Relaxed surfaces of ScHf4N4 (I4/m)

Miller indices refer to the conventional cell with roughly a = 7.2 Å, c = 4.5 Å. A slab's termination, or an adsorbate's site, needn't be the most stable one. Unless it was free, the lattice is the bulk crystal's, which may come from another functional.

A (310) slab with Hf4N2Sc beyond the crystal's formula (Hf40N38Sc10), relaxed in r2SCAN:
88
Lattice="4.4976 0 0 0 22.7173 0 0 0 24.2741" pbc="T T F"
N 0 9.003 7.421
N 0 4.506 7.544
N 2.249 6.742 7.513
N 2.249 20.45 7.526
N 0 22.692 7.537
Sc 0 2.222 7.613
Hf 2.249 8.908 7.597
Sc 2.249 13.74 7.575
N 2.249 15.978 7.55
N 0 18.208 7.574
Hf 2.249 4.611 7.673
Hf 0 6.803 7.732
Hf 0 11.153 7.667
Hf 0 16.075 7.702
Hf 0 20.448 7.681
Hf 2.249 22.577 7.746
Hf 2.249 18.261 7.789
Hf 0 4.473 9.807
N 2.249 4.528 9.848
Sc 0 9.066 9.83
N 0 11.366 9.823
Hf 2.249 11.425 9.766
Hf 0 13.651 9.844
Hf 2.249 15.878 9.808
N 2.249 0.009 9.892
Hf 0 0.06 9.868
N 0 2.25 9.877
Hf 2.249 6.731 9.895
N 0 6.776 9.869
N 2.249 13.654 9.862
N 0 15.929 9.884
Hf 0 18.125 9.948
N 2.249 18.19 9.926
Sc 2.249 20.453 9.928
Hf 2.249 2.29 9.95
Hf 0 11.306 11.952
N 2.249 2.235 12.147
Sc 2.249 4.543 12.137
Hf 0 6.898 12.085
N 2.249 6.852 12.127
N 0 9.073 12.118
N 2.249 11.374 12.052
Hf 2.249 13.531 12.126
N 0 13.594 12.074
Sc 0 15.902 12.137
Hf 2.249 18.273 12.148
Hf 2.249 22.673 12.052
N 0 0.014 12.156
Hf 0 2.188 12.189
Hf 2.249 9.131 12.222
N 0 18.21 12.2
N 2.249 20.431 12.222
Hf 0 20.498 12.322
Hf 2.249 6.797 14.324
Sc 2.249 11.351 14.346
N 2.249 13.614 14.348
Hf 0 13.679 14.326
Sc 0 0.021 14.444
N 0 2.311 14.405
Hf 2.249 2.355 14.379
N 2.249 4.559 14.426
N 0 6.837 14.397
Hf 0 9.027 14.406
N 2.249 9.078 14.382
N 0 15.875 14.39
Hf 0 18.153 14.43
N 2.249 18.15 14.412
Hf 0 4.614 14.467
Hf 2.249 15.927 14.466
N 0 20.438 14.451
Hf 2.249 20.38 14.508
Hf 0 2.284 16.542
Hf 2.249 9.227 16.528
Hf 2.249 13.543 16.485
Hf 2.249 4.476 16.601
Hf 0 11.356 16.593
Hf 0 15.729 16.572
Hf 0 20.651 16.607
Hf 2.249 0.179 16.677
N 0 4.581 16.73
Sc 0 6.864 16.661
N 0 9.112 16.737
N 2.249 11.354 16.748
N 0 13.596 16.7
N 2.249 15.827 16.724
Sc 2.249 18.065 16.699
N 2.249 2.345 16.761
N 0 0.084 16.853

A (310) slab with Hf4N2Sc beyond the crystal's formula (Hf20N18Sc5), relaxed in r2SCAN:
43
Lattice="4.4976 0 0 2.2488 11.3586 0 0 0 24.2741" pbc="T T F"
N 2.249 6.783 7.535
N 4.498 9.029 7.459
Sc 4.498 2.334 7.594
N 4.498 4.553 7.561
Hf 2.249 8.939 7.636
Hf 2.249 4.66 7.708
Hf 4.498 11.172 7.703
Hf 4.498 6.84 7.764
Hf 4.498 0.068 9.805
Hf 4.498 4.488 9.82
Hf 2.249 2.265 9.869
N 4.498 2.286 9.888
N 2.249 4.557 9.886
Hf 2.249 6.771 9.916
N 4.498 6.798 9.909
Sc 4.498 9.085 9.867
N 4.498 11.353 9.868
Hf 4.498 11.312 11.998
N 4.498 0.011 12.098
N 2.249 2.237 12.106
Sc 2.249 4.543 12.137
Hf 4.498 6.916 12.118
Hf 4.498 2.171 12.156
N 2.249 6.85 12.168
N 4.498 9.076 12.176
Hf 2.249 9.134 12.276
Sc 0 0.002 14.407
Hf 2.249 2.316 14.358
N 4.498 2.289 14.365
N 2.249 4.529 14.388
Hf 2.249 6.822 14.405
N 4.498 6.801 14.386
N 2.249 9.092 14.406
Hf 4.498 4.599 14.454
Hf 4.498 9.019 14.469
Hf 4.498 2.247 16.51
Hf 2.249 0.148 16.638
Hf 2.249 4.427 16.566
Hf 2.249 9.273 16.572
N 2.249 2.304 16.739
N 4.498 4.534 16.713
Sc 4.498 6.753 16.68
N 4.498 0.058 16.815
